Relaxed structures from a DFT study of W(CH3NCH2) adsorbed on W(110)

They can include metastable forms and reference structures, such as a clean host or a free molecule. Learned potentials proposed many of the starting structures, and made any amorphous part.

A slab (C2H5NW65), relaxed in rev-vdW-DF2 with the first 32 atoms held:
73
Lattice="10.9878 0 0 -3.6626 10.3594 0 0 0 25" pbc="T T F"
W 0 0 6
W 2.747 0 6
W 5.494 0 6
W 8.241 0 6
W -0.916 2.59 6
W 1.831 2.59 6
W 4.578 2.59 6
W 7.325 2.59 6
W -1.831 5.18 6
W 0.916 5.18 6
W 3.663 5.18 6
W 6.41 5.18 6
W -2.747 7.769 6
W 0 7.769 6
W 2.747 7.769 6
W 5.494 7.769 6
W 0.916 1.295 8.243
W 3.663 1.295 8.243
W 6.41 1.295 8.243
W 9.156 1.295 8.243
W 0 3.885 8.243
W 2.747 3.885 8.243
W 5.494 3.885 8.243
W 8.241 3.885 8.243
W -0.916 6.475 8.243
W 1.831 6.475 8.243
W 4.578 6.475 8.243
W 7.325 6.475 8.243
W -1.831 9.064 8.243
W 0.916 9.064 8.243
W 3.663 9.064 8.243
W 6.41 9.064 8.243
W 0.011 0.024 10.462
W 8.25 0.007 10.492
W 1.828 2.591 10.498
W 4.576 2.58 10.485
W 7.321 2.593 10.499
W 10.066 2.598 10.49
W 0.907 5.18 10.489
W 3.644 5.153 10.459
W 6.398 5.18 10.498
W 9.141 5.188 10.497
W -2.746 7.784 10.488
W 0.001 7.767 10.488
W 2.743 7.764 10.489
W 5.502 7.77 10.48
W -0.908 10.357 10.498
W 1.84 10.355 10.495
W 0.909 1.291 12.64
W 2.752 3.895 12.639
W 3.668 1.306 12.657
W 6.411 1.273 12.66
W 9.127 1.305 12.674
W -0.002 3.889 12.657
W 5.488 3.904 12.693
W 8.266 3.864 12.675
W -0.911 6.479 12.655
W 1.803 6.492 12.666
W 4.523 6.481 12.666
W -1.811 9.064 12.654
W 0.93 9.072 12.67
W 3.66 9.072 12.731
W 6.421 9.071 12.687
W 7.354 6.469 12.793
C 6.95 4.779 14.454
W 5.568 7.639 14.552
H 5.95 4.317 14.757
H 7.746 4.157 14.94
N 7.03 6.161 14.921
H -1.966 5.98 15.659
C 8.048 6.412 15.957
H 8.187 7.496 16.075
H 7.725 5.975 16.917

A slab (C2H5NW65), relaxed in rev-vdW-DF2 with the first 32 atoms held:
73
Lattice="10.9878 0 0 -3.6626 10.3594 0 0 0 25" pbc="T T F"
W 0 0 6
W 2.747 0 6
W 5.494 0 6
W 8.241 0 6
W -0.916 2.59 6
W 1.831 2.59 6
W 4.578 2.59 6
W 7.325 2.59 6
W -1.831 5.18 6
W 0.916 5.18 6
W 3.663 5.18 6
W 6.41 5.18 6
W -2.747 7.769 6
W 0 7.769 6
W 2.747 7.769 6
W 5.494 7.769 6
W 0.916 1.295 8.243
W 3.663 1.295 8.243
W 6.41 1.295 8.243
W 9.156 1.295 8.243
W 0 3.885 8.243
W 2.747 3.885 8.243
W 5.494 3.885 8.243
W 8.241 3.885 8.243
W -0.916 6.475 8.243
W 1.831 6.475 8.243
W 4.578 6.475 8.243
W 7.325 6.475 8.243
W -1.831 9.064 8.243
W 0.916 9.064 8.243
W 3.663 9.064 8.243
W 6.41 9.064 8.243
W 2.753 0.002 10.486
W 5.489 0.002 10.482
W -0.898 2.599 10.485
W 1.855 2.61 10.456
W 4.584 2.591 10.49
W 7.325 2.597 10.484
W 0.915 5.179 10.495
W 3.67 5.188 10.499
W 6.417 5.176 10.495
W 9.155 5.177 10.499
W -0.004 7.768 10.491
W 2.741 7.766 10.492
W 5.503 7.761 10.491
W 8.23 7.777 10.506
W 4.571 10.332 10.462
W 7.313 10.353 10.48
W 9.048 1.314 12.65
W 2.76 3.868 12.643
W 3.646 9.063 12.628
W 0.961 1.309 12.677
W 3.688 1.273 12.665
W 6.358 1.299 12.663
W 0 3.863 12.69
W 5.507 3.898 12.665
W 8.241 3.906 12.696
W -0.877 6.44 12.665
W 1.831 6.459 12.664
W 4.582 6.484 12.652
W 7.353 6.468 12.692
W -1.785 9.021 12.695
W 0.903 9.042 12.67
W 6.406 9.112 12.793
C 7.721 8.325 14.486
W 10.478 0.9 14.592
H -2.215 8.667 14.769
H 7.616 7.296 14.916
N 6.709 9.231 14.981
H 5.429 7.679 15.667
C 5.773 8.681 15.975
H 4.893 9.337 16.047
H 6.267 8.616 16.96

A slab (C2H5NW65), relaxed in rev-vdW-DF2 with the first 32 atoms held:
73
Lattice="10.9878 0 0 -3.6626 10.3594 0 0 0 25" pbc="T T F"
W 0 0 6
W 2.747 0 6
W 5.494 0 6
W 8.241 0 6
W -0.916 2.59 6
W 1.831 2.59 6
W 4.578 2.59 6
W 7.325 2.59 6
W -1.831 5.18 6
W 0.916 5.18 6
W 3.663 5.18 6
W 6.41 5.18 6
W -2.747 7.769 6
W 0 7.769 6
W 2.747 7.769 6
W 5.494 7.769 6
W 0.916 1.295 8.243
W 3.663 1.295 8.243
W 6.41 1.295 8.243
W 9.156 1.295 8.243
W 0 3.885 8.243
W 2.747 3.885 8.243
W 5.494 3.885 8.243
W 8.241 3.885 8.243
W -0.916 6.475 8.243
W 1.831 6.475 8.243
W 4.578 6.475 8.243
W 7.325 6.475 8.243
W -1.831 9.064 8.243
W 0.916 9.064 8.243
W 3.663 9.064 8.243
W 6.41 9.064 8.243
W 5.487 0.013 10.498
W 8.239 0.003 10.489
W 1.829 2.568 10.48
W 4.564 2.596 10.464
W 7.324 2.588 10.496
W 10.07 2.592 10.486
W -1.827 5.178 10.489
W 0.917 5.177 10.491
W 3.678 5.195 10.482
W 6.43 5.201 10.469
W -2.74 7.769 10.499
W 0.004 7.764 10.493
W 2.749 7.768 10.492
W 5.493 7.776 10.497
W -0.923 10.342 10.476
W 7.324 10.357 10.499
W 7.322 6.46 12.644
W 0.966 9.021 12.649
W 0.899 1.312 12.663
W 6.435 1.295 12.68
W 9.159 1.289 12.663
W -0.037 3.893 12.673
W 2.683 3.933 12.703
W 5.51 3.881 12.678
W 8.262 3.87 12.672
W 4.568 6.448 12.684
W -0.914 6.481 12.665
W 1.817 6.483 12.685
W -1.802 9.064 12.674
W 3.669 9.073 12.668
W 6.397 9.056 12.653
W 3.694 1.272 12.753
C 2.14 0.547 14.479
W 4.005 3.105 14.593
H 1.284 1.144 14.909
N 3.441 1.076 14.887
H -1.641 9.857 14.866
H 0.594 9.536 15.405
C 4.195 0.213 15.803
H 5.222 0.59 15.905
H 3.707 0.185 16.793
